Relaxed surfaces of TiCrC2 (R-3m)

Miller indices refer to the conventional cell with roughly a = 3.0 Å, c = 14.6 Å. A slab's termination, or an adsorbate's site, needn't be the most stable one. Unless it was free, the lattice is the bulk crystal's, which may come from another functional.

A (10-14) slab (8 C, 4 Cr and 4 Ti atoms, net moment 6 μB), relaxed in r2SCAN:
16
Lattice="3.0101 0 0 0 5.933 0 0 0 21.0978" pbc="T T F"
C 0 2.944 7.349
Ti 1.505 1.382 7.433
C 0 5.772 7.374
Cr 1.505 4.341 7.574
C 1.505 4.392 9.446
C 1.505 1.347 9.492
Ti 0 2.833 9.541
Cr 0 5.842 9.47
C 0 0.004 11.605
Cr 1.505 1.442 11.628
Ti 1.505 4.451 11.557
C 0 2.893 11.652
Cr 0 2.944 13.524
C 1.505 1.513 13.724
C 1.505 4.341 13.749
Ti 0 5.903 13.665

A (10-14) slab with O added as an adsorbate (16 C, 8 Cr, 1 O and 8 Ti atoms, net moment 11.9 μB), relaxed in r2SCAN with the first 16 atoms held:
33
Lattice="-6.0202 0 0 -3.0101 -5.933 0 0 0 21.0978" pbc="T T F"
C -6.02 -2.989 6.099
C -3.01 -2.989 6.099
C -6.02 -0.161 6.124
C -3.01 -0.161 6.124
Ti -7.525 -4.551 6.183
Ti -4.515 -4.551 6.183
Cr -4.515 -1.592 6.324
Cr -1.505 -1.592 6.324
C -7.525 -4.586 8.242
C -4.515 -4.586 8.242
C -4.515 -1.541 8.196
C -1.505 -1.541 8.196
Cr -6.02 -0.091 8.22
Cr -3.01 -0.091 8.22
Ti -6.02 -3.1 8.291
Ti -3.01 -3.1 8.291
Cr -4.513 -4.528 10.339
Ti -4.514 -1.466 10.294
Ti -1.504 -1.476 10.349
Cr -7.523 -4.494 10.393
C -6.012 -3.048 10.387
C -3.016 -3.047 10.388
C -6.015 -0.003 10.357
C -3.013 -0.003 10.357
Cr -5.908 -3.061 12.228
Cr -3.122 -3.061 12.228
C -4.513 -4.423 12.42
C -7.523 -4.457 12.478
C -4.512 -1.63 12.502
Ti -6.012 -0.031 12.45
Ti -3.012 -0.032 12.45
C -1.503 -1.698 12.596
O -1.501 -0.909 13.681

A (10-14) slab with O added as an adsorbate (16 C, 8 Cr, 1 O and 8 Ti atoms, net moment 11.8 μB), relaxed in r2SCAN with the first 16 atoms held:
33
Lattice="-6.0202 0 0 -3.0101 -5.933 0 0 0 21.0978" pbc="T T F"
C -6.02 -2.989 6.099
C -3.01 -2.989 6.099
C -6.02 -0.161 6.124
C -3.01 -0.161 6.124
Ti -7.525 -4.551 6.183
Ti -4.515 -4.551 6.183
Cr -4.515 -1.592 6.324
Cr -1.505 -1.592 6.324
C -7.525 -4.586 8.242
C -4.515 -4.586 8.242
C -4.515 -1.541 8.196
C -1.505 -1.541 8.196
Cr -6.02 -0.091 8.22
Cr -3.01 -0.091 8.22
Ti -6.02 -3.1 8.291
Ti -3.01 -3.1 8.291
Ti -1.505 -1.489 10.314
Ti -4.515 -1.445 10.288
C -6.02 -5.919 10.36
C -3.01 -5.919 10.36
Cr -7.525 -4.494 10.419
Cr -4.515 -4.519 10.369
C -6.012 -3.039 10.392
C -3.018 -3.039 10.391
Cr -5.896 -2.974 12.224
Cr -3.133 -2.974 12.224
C -4.515 -1.623 12.444
Ti -6.052 -0.065 12.445
Ti -2.978 -0.065 12.445
C -4.515 -4.416 12.491
C -1.505 -1.562 12.479
C -7.525 -4.266 12.657
O -7.525 -5.149 13.653

A (10-14) slab with O added as an adsorbate (16 C, 8 Cr, 1 O and 8 Ti atoms, net moment 11.7 μB), relaxed in r2SCAN with the first 16 atoms held:
33
Lattice="-6.0202 0 0 -3.0101 -5.933 0 0 0 21.0978" pbc="T T F"
C -6.02 -2.989 6.099
C -3.01 -2.989 6.099
C -6.02 -0.161 6.124
C -3.01 -0.161 6.124
Ti -7.525 -4.551 6.183
Ti -4.515 -4.551 6.183
Cr -4.515 -1.592 6.324
Cr -1.505 -1.592 6.324
C -7.525 -4.586 8.242
C -4.515 -4.586 8.242
C -4.515 -1.541 8.196
C -1.505 -1.541 8.196
Cr -6.02 -0.091 8.22
Cr -3.01 -0.091 8.22
Ti -6.02 -3.1 8.291
Ti -3.01 -3.1 8.291
C -3.008 -5.93 10.343
Ti -4.493 -1.501 10.335
Ti -1.508 -1.481 10.299
Cr -7.538 -4.497 10.356
Cr -4.513 -4.496 10.364
C -3.002 -3.053 10.394
C -6.029 -3.044 10.388
C -3.018 -0.001 10.351
Cr -6.137 -3.021 12.225
Cr -2.9 -3.045 12.316
Ti -3.067 -5.92 12.386
C -1.419 -1.591 12.424
Ti -2.995 -0.011 12.432
C -7.521 -4.438 12.494
C -4.547 -4.423 12.499
C -4.594 -1.658 12.61
O -3.739 -1.687 13.621

A (10-14) slab (16 C, 8 Cr and 8 Ti atoms, net moment 12.2 μB), relaxed in r2SCAN with the first 16 atoms held:
32
Lattice="-6.0202 0 0 -3.0101 -5.933 0 0 0 21.0978" pbc="T T F"
C -6.02 -2.989 6.099
C -3.01 -2.989 6.099
C -6.02 -0.161 6.124
C -3.01 -0.161 6.124
Ti -7.525 -4.551 6.183
Ti -4.515 -4.551 6.183
Cr -4.515 -1.592 6.324
Cr -1.505 -1.592 6.324
C -7.525 -4.586 8.242
C -4.515 -4.586 8.242
C -4.515 -1.541 8.196
C -1.505 -1.541 8.196
Cr -6.02 -0.091 8.22
Cr -3.01 -0.091 8.22
Ti -6.02 -3.1 8.291
Ti -3.01 -3.1 8.291
Ti -4.515 -1.483 10.308
Ti -1.505 -1.482 10.306
C -6.02 -5.928 10.355
C -3.01 -5.928 10.355
Cr -7.525 -4.491 10.375
Cr -4.515 -4.491 10.377
C -6.021 -3.04 10.403
C -3.01 -3.04 10.403
Cr -6.022 -2.986 12.278
Cr -3.008 -2.986 12.278
Ti -6.02 -0.028 12.413
Ti -3.01 -0.028 12.414
C -7.525 -4.419 12.473
C -4.515 -4.42 12.472
C -4.515 -1.59 12.499
C -1.505 -1.59 12.499
